Relaxed structures: R3m Ga3PO7(11-20) on Fm-3m CaF2(111)

2 cells of Ga3PO7(11-20) on 5 of CaF2(111), with [1-102] along [1-21]; the film is strained by +4.1% and −0.1% in the plane and −1.4% along its normal. The learned potential PET-MAD placed the film on the substrate, for up to three pairs of terminations. DFT then relaxed up to 6 Å on each side of the interface, with the rest of the substrate held and the rest of the film rigid, and the same atoms of each slab alone.

The interface (30 Ca, 60 F, 30 Ga, 70 O and 10 P atoms), relaxed in r2SCAN+rVV10:
200
Lattice="0 6.6465 0 -9.5934 -3.3233 0 0 0 51.2" pbc="T T F"
F -9.589 -3.321 6.758
F -7.67 0.002 6.758
F -3.833 0.002 6.758
F -5.752 3.325 6.758
F -1.914 3.325 6.758
Ca -7.673 -2.217 7.566
Ca -9.591 1.106 7.566
Ca -5.754 1.106 7.566
Ca -1.917 1.106 7.566
Ca -3.835 4.429 7.566
F -9.589 -1.108 8.357
F -5.752 -1.108 8.357
F -7.67 2.216 8.357
F -3.833 2.216 8.357
F -1.914 5.539 8.357
F -7.674 -2.216 9.899
F -5.756 1.107 9.899
F -1.918 1.107 9.899
F -3.837 4.43 9.899
F 0 4.43 9.899
Ca -5.76 -1.108 10.683
Ca -7.678 2.215 10.683
Ca -3.841 2.215 10.683
Ca -0.004 2.215 10.683
Ca -1.922 5.538 10.683
F -7.675 -0.002 11.472
F -3.837 -0.002 11.472
F -5.756 3.322 11.472
F -1.919 3.322 11.472
F 0 6.645 11.472
F -5.756 -1.108 13.043
F -7.675 2.215 13.043
F -3.837 2.216 13.043
F 0 2.215 13.043
F -1.919 5.539 13.043
Ca -7.675 0 13.826
Ca -3.837 0 13.826
Ca 0 0 13.826
Ca -5.756 3.323 13.826
Ca -1.919 3.323 13.826
F -7.675 -2.216 14.609
F -5.756 1.108 14.609
F -1.919 1.108 14.609
F -3.837 4.431 14.609
F 0 4.431 14.609
F -7.675 0 16.176
F -3.837 0 16.176
F 0 0 16.176
F -5.756 3.323 16.176
F -1.919 3.323 16.176
Ca -7.675 -2.216 16.959
Ca -5.756 1.108 16.959
Ca -1.919 1.108 16.959
Ca -3.837 4.431 16.959
Ca 0 4.431 16.959
F -5.756 -1.108 17.743
F -7.675 2.215 17.743
F -3.837 2.216 17.743
F 0 2.215 17.743
F -1.919 5.539 17.743
F -7.69 -2.211 19.302
F -9.581 1.122 19.316
F -5.77 1.135 19.326
F -1.892 1.073 19.31
F -3.852 4.422 19.301
Ca -3.822 2.212 20.035
Ca -5.784 -1.061 20.075
Ca -7.69 2.213 20.124
Ca 0 2.213 20.114
Ca -1.893 5.506 20.105
F -3.814 -0.055 20.833
F -1.921 3.278 20.834
F -7.713 -0.001 20.902
F -5.813 3.416 20.873
F -9.536 -3.301 20.971
F -3.895 2.176 22.263
F -1.837 5.426 22.414
F -5.799 -0.854 22.5
F -0.035 2.287 22.523
F -7.61 2.114 22.58
Ca -3.746 -0.056 23.13
Ca -5.757 3.495 23.111
Ca -2.082 3.16 23.245
Ca -9.559 -3.26 23.331
Ca -7.766 -0.033 23.368
F -3.884 4.453 23.816
F -7.629 -2.22 23.911
F -1.957 0.951 23.864
F -0.206 4.458 24.212
F -5.074 1.656 24.294
O -7.188 0.623 25.58
O -2 3.072 25.61
Ga -1.018 4.648 25.913
O -0.077 6.452 25.898
O -4.408 -0.278 26.033
Ga -5.564 1.223 26.011
O -8.367 -1.532 26.738
P -8.796 -2.958 27.069
O -4.848 2.546 27.083
Ga -2.92 2.538 27.095
O -2.535 5.005 27.108
Ga -7.978 0.228 27.183
P -3.62 -0.563 27.326
O -7.532 2.816 27.267
O -0.038 4.249 27.38
O -2.868 0.72 27.685
O -9.579 -2.975 28.389
O -4.508 -1.137 28.421
O -6.648 0.662 28.457
Ga -6.106 2.64 28.596
O -1.957 2.723 28.7
Ga -1.2 4.409 28.841
Ga -5.997 -0.726 29.538
Ga -1.323 1.061 29.485
O -6.758 4.186 29.554
O -1.922 5.862 29.692
O -9.369 0.464 29.812
O -4.678 2.219 29.818
Ga -7.918 -2.658 31.063
Ga -3.121 -0.997 31.063
O -4.935 -0.569 31.063
O -7.484 -0.368 31.062
P -8.604 0.751 31.066
O -0.139 1.093 31.063
O -2.687 1.294 31.062
O -7.867 2.09 31.064
P -3.807 2.413 31.066
O -3.07 3.752 31.064
O -9.428 0.517 32.316
O -4.631 2.178 32.316
O -6.747 4.193 32.527
O -1.95 5.854 32.527
Ga -6.057 -0.652 32.592
Ga -1.261 1.01 32.592
Ga -6.057 2.671 33.425
Ga -1.26 4.333 33.425
O -6.748 0.871 33.488
O -1.951 2.533 33.488
O -9.436 -2.806 33.711
O -4.639 -1.144 33.711
P -8.604 -2.572 34.956
O -7.867 -1.233 34.955
P -3.807 -0.911 34.956
O -3.07 0.428 34.955
Ga -7.918 0.665 34.954
Ga -3.121 2.327 34.954
O -4.935 2.754 34.954
O -7.484 2.956 34.953
O -0.139 4.416 34.954
O -2.687 4.617 34.953
O -9.428 -2.807 36.207
O -4.631 -1.145 36.207
O -6.747 0.87 36.418
O -1.95 2.531 36.418
Ga -6.057 2.672 36.482
Ga -1.261 4.333 36.482
Ga -6.057 -0.652 37.316
Ga -1.26 1.009 37.316
O -6.748 4.194 37.379
O -1.951 5.856 37.379
O -9.436 0.517 37.602
O -4.639 2.179 37.602
Ga -7.918 -2.658 38.844
Ga -3.121 -0.997 38.844
O -4.935 -0.569 38.845
O -7.484 -0.368 38.844
P -8.604 0.751 38.847
O -0.139 1.093 38.845
O -2.687 1.294 38.844
O -7.867 2.09 38.846
P -3.807 2.413 38.847
O -3.07 3.752 38.846
O -9.375 0.524 40.137
O -4.579 2.185 40.137
O -6.697 4.163 40.218
O -1.9 5.825 40.218
Ga -6.034 -0.694 40.406
Ga -1.237 0.967 40.406
Ga -6.068 2.673 41.13
Ga -1.271 4.334 41.13
O -6.656 0.857 41.349
O -1.859 2.519 41.349
O -9.449 -3.009 41.486
O -4.653 -1.347 41.486
O -7.879 -1.272 42.337
O -3.082 0.39 42.337
P -8.624 -2.576 42.717
P -3.827 -0.915 42.717
O -7.404 3.004 42.66
O -2.608 4.665 42.66
Ga -7.885 0.478 42.757
Ga -3.088 2.14 42.757
O -4.877 2.674 42.771
O -0.081 4.336 42.771
Ga -6.177 2.231 43.898
Ga -1.38 3.893 43.898
O -9.297 -2.578 44.024
O -4.5 -0.916 44.024
O -7.147 0.891 44.411
O -2.35 2.553 44.411

The strained slab of R3m Ga3PO7(11-20) alone (30 Ga, 70 O and 10 P atoms), relaxed in r2SCAN+rVV10:
110
Lattice="0 6.6465 0 -9.5934 -3.3233 0 0 0 32" pbc="T T F"
O -7.147 0.617 6.572
O -1.982 3.097 6.588
O -0.127 6.284 6.908
Ga -1.078 4.634 6.992
O -4.402 -0.296 7.127
Ga -5.633 1.099 7.284
O -8.464 -1.632 7.618
P -8.837 -3.048 8.046
Ga -8.02 0.106 8.081
O -4.821 2.529 8.103
Ga -2.88 2.537 8.099
O -2.548 4.962 8.21
O -7.538 2.798 8.294
P -3.6 -0.571 8.409
O -0.041 4.163 8.415
O -2.817 0.708 8.714
O -0.006 0.315 9.382
O -6.618 0.612 9.367
O -4.475 -1.12 9.526
Ga -6.116 2.678 9.617
O -1.966 2.708 9.74
Ga -1.199 4.388 9.885
Ga -1.324 1.043 10.502
Ga -6.013 -0.708 10.567
O -6.779 4.203 10.572
O -1.906 5.849 10.741
O -9.366 0.453 10.838
O -4.704 2.219 10.847
Ga -7.929 -2.658 12.09
Ga -3.132 -0.997 12.09
O -4.947 -0.569 12.091
O -7.495 -0.367 12.09
P -8.615 0.751 12.093
O -0.15 1.093 12.091
O -2.698 1.294 12.09
O -7.878 2.09 12.092
P -3.818 2.413 12.093
O -3.081 3.752 12.092
O -9.439 0.517 13.344
O -4.642 2.178 13.344
Ga -6.069 -0.652 13.619
Ga -1.272 1.01 13.619
O -6.758 4.193 13.555
O -1.961 5.855 13.555
O -6.759 0.871 14.515
O -1.963 2.533 14.515
Ga -6.069 2.671 14.453
Ga -1.272 4.333 14.453
O -9.447 -2.806 14.739
O -4.651 -1.144 14.739
P -8.615 -2.572 15.984
O -7.878 -1.233 15.983
P -3.818 -0.911 15.984
O -3.081 0.428 15.983
Ga -7.929 0.665 15.981
Ga -3.132 2.327 15.981
O -4.947 2.754 15.982
O -7.495 2.956 15.981
O -0.15 4.416 15.982
O -2.698 4.617 15.981
O -9.439 -2.807 17.234
O -4.642 -1.145 17.234
O -6.758 0.87 17.446
O -1.961 2.531 17.446
Ga -6.069 2.672 17.51
Ga -1.272 4.333 17.51
Ga -6.069 -0.652 18.343
Ga -1.272 1.009 18.343
O -6.759 4.194 18.406
O -1.963 5.856 18.406
O -9.447 0.517 18.63
O -4.651 2.179 18.63
Ga -7.929 -2.658 19.872
Ga -3.132 -0.997 19.872
O -4.947 -0.569 19.872
O -7.495 -0.367 19.872
P -8.615 0.751 19.875
O -0.15 1.093 19.872
O -2.698 1.294 19.872
O -7.878 2.09 19.873
P -3.818 2.413 19.875
O -3.081 3.752 19.873
O -9.386 0.524 21.164
O -4.59 2.185 21.164
O -6.708 4.163 21.246
O -1.911 5.825 21.246
Ga -6.045 -0.694 21.434
Ga -1.248 0.967 21.434
Ga -6.079 2.673 22.157
Ga -1.282 4.334 22.157
O -6.667 0.857 22.376
O -1.871 2.519 22.376
O -9.461 -3.009 22.513
O -4.664 -1.347 22.513
O -7.89 -1.272 23.364
O -3.093 0.39 23.364
P -8.635 -2.576 23.744
P -3.838 -0.914 23.744
O -7.416 3.004 23.687
O -2.619 4.665 23.687
Ga -7.896 0.478 23.784
Ga -3.1 2.14 23.784
O -4.889 2.674 23.798
O -0.092 4.336 23.798
Ga -6.188 2.231 24.926
Ga -1.392 3.893 24.926
O -9.309 -2.578 25.051
O -4.512 -0.916 25.051
O -7.159 0.891 25.438
O -2.362 2.553 25.438

The interface (30 Ca, 60 F, 30 Ga, 70 O and 10 P atoms), relaxed in r2SCAN+rVV10:
200
Lattice="0 6.6465 0 -9.5934 -3.3233 0 0 0 51.2" pbc="T T F"
F -9.589 -3.321 6.856
F -7.67 0.002 6.856
F -3.833 0.002 6.856
F -5.752 3.325 6.856
F -1.914 3.325 6.856
Ca -7.673 -2.217 7.665
Ca -9.591 1.106 7.665
Ca -5.754 1.106 7.665
Ca -1.917 1.106 7.665
Ca -3.835 4.429 7.665
F -9.589 -1.108 8.455
F -5.752 -1.108 8.455
F -7.67 2.216 8.455
F -3.833 2.216 8.455
F -1.914 5.539 8.455
F -7.674 -2.216 9.997
F -5.756 1.107 9.997
F -1.918 1.107 9.997
F -3.837 4.43 9.997
F 0 4.43 9.997
Ca -5.76 -1.108 10.781
Ca -7.678 2.215 10.781
Ca -3.841 2.215 10.781
Ca -0.004 2.215 10.781
Ca -1.922 5.538 10.781
F -7.675 -0.002 11.57
F -3.837 -0.002 11.57
F -5.756 3.322 11.57
F -1.919 3.322 11.57
F 0 6.645 11.57
F -5.756 -1.108 13.141
F -7.675 2.215 13.141
F -3.837 2.216 13.141
F 0 2.215 13.141
F -1.919 5.539 13.141
Ca -7.675 0 13.924
Ca -3.837 0 13.924
Ca 0 0 13.924
Ca -5.756 3.323 13.924
Ca -1.919 3.323 13.924
F -7.675 -2.216 14.707
F -5.756 1.108 14.707
F -1.919 1.108 14.707
F -3.837 4.431 14.707
F 0 4.431 14.707
F -7.675 0 16.274
F -3.837 0 16.274
F 0 0 16.274
F -5.756 3.323 16.274
F -1.919 3.323 16.274
Ca -7.675 -2.216 17.057
Ca -5.756 1.108 17.057
Ca -1.919 1.108 17.057
Ca -3.837 4.431 17.057
Ca 0 4.431 17.057
F -5.756 -1.108 17.841
F -7.675 2.215 17.841
F -3.837 2.216 17.841
F 0 2.215 17.841
F -1.919 5.539 17.841
F -7.677 -2.198 19.435
F -9.546 1.095 19.411
F -5.786 1.119 19.39
F -1.908 1.081 19.398
F -3.85 4.446 19.402
Ca -3.857 2.216 20.127
Ca -9.553 -1.141 20.181
Ca -5.756 -1.094 20.22
Ca -7.686 2.247 20.232
Ca -1.947 5.541 20.199
F -1.861 3.29 20.832
F -3.898 0.037 20.949
F -5.743 3.348 20.96
F -0.079 6.561 21.048
F -7.591 0.088 21.09
F -3.811 2.289 22.4
F -9.429 -1.223 22.473
F -7.626 2.519 22.62
F -2.268 5.371 22.555
F -5.697 -1.215 22.718
Ca -1.76 3.228 23.061
Ca -3.898 0.096 23.336
Ca -7.676 0.208 23.41
Ca -5.609 3.282 23.352
Ca -9.592 3.288 23.495
F -0.072 4.416 23.675
F -1.926 1.121 23.844
F -5.772 1.182 23.916
F -7.922 -1.761 24.555
F -3.36 3.344 24.68
O -3.716 0.364 25.62
O -8.426 2.407 25.602
Ga -2.896 1.926 25.79
O -5.763 3.856 25.791
O -1.115 2.2 26.012
Ga -7.586 3.912 26.11
O -6.301 -0.076 27.243
O -8.869 0.035 27.225
Ga -9.291 1.932 27.184
O -4.151 2.444 27.169
P -5.012 3.723 27.172
O -1.456 5.112 27.196
O -8.958 -2.377 27.327
Ga -4.543 0.154 27.262
P -0.274 2.211 27.305
O -4.069 4.895 27.347
O -6.127 3.688 28.193
O -1.136 2.271 28.527
O -3.252 0.329 28.64
Ga -7.333 0.214 28.707
O -8.092 1.986 28.671
Ga -2.494 5.17 28.677
Ga -2.625 1.829 29.605
Ga -7.42 3.488 29.606
O -3.279 3.65 29.625
O -8.013 -1.321 29.66
O -5.921 0.717 29.86
O -1.143 5.691 29.876
Ga -9.221 -1.112 31.108
O -4.373 -0.876 31.11
P -5.11 0.463 31.111
O -9.17 0.786 31.11
O -3.99 1.582 31.108
O -1.442 1.783 31.109
O -8.787 3.244 31.108
O -6.238 3.445 31.109
Ga -4.424 3.873 31.108
P -0.314 5.448 31.111
O -5.934 0.698 32.362
O -1.137 5.683 32.362
O -8.05 -1.317 32.573
Ga -2.564 1.866 32.637
Ga -7.36 3.528 32.637
O -3.253 3.668 32.573
Ga -7.36 0.205 33.471
O -3.254 0.343 33.533
O -8.051 2.005 33.533
Ga -2.564 5.19 33.471
O -1.146 2.359 33.757
O -5.942 4.02 33.757
O -9.17 -2.537 35.001
O -8.787 -0.08 34.999
O -6.238 0.122 35
Ga -4.424 0.549 34.999
P -0.314 2.125 35.002
Ga -9.221 2.211 34.999
O -4.373 2.448 35.001
P -5.11 3.787 35.002
O -3.99 4.905 34.999
O -1.442 5.106 35
O -1.137 2.359 36.253
O -5.934 4.021 36.253
Ga -7.36 0.204 36.528
O -3.253 0.345 36.464
O -8.05 2.006 36.464
Ga -2.564 5.189 36.528
O -8.051 -1.318 37.424
Ga -2.564 1.867 37.362
Ga -7.36 3.528 37.362
O -3.254 3.667 37.424
O -5.942 0.697 37.648
O -1.146 5.682 37.648
Ga -9.221 -1.112 38.89
O -4.373 -0.876 38.892
P -5.11 0.463 38.893
O -9.17 0.786 38.892
O -3.99 1.582 38.89
O -1.442 1.783 38.891
O -8.787 3.244 38.89
O -6.238 3.445 38.891
Ga -4.424 3.873 38.89
P -0.314 5.448 38.893
O -5.952 0.714 40.122
O -1.155 5.699 40.122
O -8.031 -1.345 40.346
O -3.235 3.639 40.346
Ga -2.629 1.821 40.401
Ga -7.426 3.482 40.401
Ga -7.379 0.252 41.269
O -3.385 0.35 41.272
O -8.182 2.012 41.272
Ga -2.582 5.237 41.269
O -1.409 1.816 42.006
O -6.206 3.478 42.006
O -9.034 0.016 42.466
O -4.237 5.001 42.466
O -8.765 -2.383 42.85
O -6.379 0.145 42.764
Ga -4.622 0.219 42.763
Ga -9.418 1.881 42.763
O -3.968 2.602 42.85
O -1.582 5.13 42.764
P -0.164 2.092 42.904
P -4.961 3.753 42.904
Ga -2.542 1.687 43.759
Ga -7.339 3.349 43.759
O -3.616 0.428 44.274
O -8.413 2.089 44.274
O -0.862 2.222 44.29
O -5.659 3.883 44.29

The strained slab of R3m Ga3PO7(11-20) alone (30 Ga, 70 O and 10 P atoms), relaxed in r2SCAN+rVV10:
110
Lattice="0 6.6465 0 -9.5934 -3.3233 0 0 0 32" pbc="T T F"
O -3.515 0.901 6.714
O -8.602 1.903 6.683
O -0.863 2.374 6.866
O -6.023 3.362 7.155
Ga -7.032 1.868 7.431
Ga -2.621 2.269 7.371
O -4.3 5.052 7.859
Ga -4.375 0.238 8.146
O -6.208 0.453 8.249
Ga -9.56 2.184 8.184
P -0.218 2.101 8.252
P -5.1 3.84 8.283
O -1.633 4.916 8.329
O -9.162 -2.578 8.391
O -4.049 2.726 8.533
O -8.872 -0.087 8.606
O -1.514 2.135 9.152
O -7.924 2.089 9.533
O -5.868 4.14 9.566
Ga -7.379 0.217 9.797
O -3.352 0.252 9.754
Ga -2.535 5.185 9.857
Ga -2.642 1.822 10.645
Ga -7.356 3.551 10.601
O -8.025 -1.318 10.744
O -3.192 3.684 10.774
O -5.948 0.691 10.917
O -1.09 5.724 10.894
Ga -9.22 -1.111 12.157
O -4.372 -0.875 12.159
P -5.11 0.464 12.16
O -9.169 0.787 12.159
O -3.989 1.583 12.157
O -1.441 1.784 12.158
O -8.786 3.245 12.157
O -6.238 3.446 12.158
Ga -4.423 3.874 12.157
P -0.313 5.449 12.16
O -5.933 0.699 13.411
O -1.137 5.684 13.411
O -8.049 -1.316 13.622
O -3.252 3.669 13.622
Ga -2.563 1.867 13.686
Ga -7.36 3.529 13.686
Ga -7.36 0.206 14.52
Ga -2.563 5.191 14.52
O -3.254 0.344 14.582
O -8.05 2.006 14.582
O -1.145 2.36 14.806
O -5.942 4.021 14.806
O -9.169 -2.536 16.05
O -8.786 -0.079 16.048
O -6.238 0.123 16.049
Ga -4.423 0.55 16.048
Ga -9.22 2.212 16.048
O -4.372 2.449 16.05
O -3.989 4.906 16.048
O -1.441 5.108 16.049
P -0.313 2.126 16.051
P -5.11 3.788 16.051
O -1.137 2.36 17.301
O -5.933 4.022 17.301
O -3.252 0.346 17.513
O -8.049 2.007 17.513
Ga -7.36 0.205 17.577
Ga -2.563 5.19 17.577
Ga -2.563 1.868 18.41
Ga -7.36 3.529 18.41
O -8.05 -1.317 18.473
O -3.254 3.668 18.473
O -5.942 0.698 18.697
O -1.145 5.683 18.697
Ga -9.22 -1.111 19.939
O -4.372 -0.875 19.941
P -5.11 0.464 19.942
O -9.169 0.787 19.941
O -3.989 1.583 19.939
O -1.441 1.784 19.939
O -8.786 3.245 19.939
O -6.238 3.446 19.939
Ga -4.423 3.874 19.939
P -0.313 5.449 19.942
O -5.951 0.715 21.17
O -1.154 5.7 21.17
O -8.031 -1.344 21.395
O -3.234 3.641 21.395
Ga -2.629 1.822 21.45
Ga -7.425 3.484 21.45
Ga -7.378 0.253 22.318
O -3.384 0.351 22.32
O -8.181 2.013 22.32
Ga -2.582 5.238 22.318
O -1.409 1.817 23.055
O -6.205 3.479 23.055
O -9.033 0.017 23.515
O -4.236 5.002 23.515
O -6.378 0.146 23.813
Ga -4.621 0.22 23.812
Ga -9.418 1.882 23.812
O -1.582 5.131 23.813
O -8.764 -2.382 23.898
O -3.968 2.603 23.898
P -0.163 2.093 23.953
P -4.96 3.754 23.953
Ga -2.542 1.688 24.807
Ga -7.338 3.35 24.807
O -3.615 0.429 25.323
O -8.412 2.09 25.323
O -0.861 2.223 25.338
O -5.658 3.884 25.338
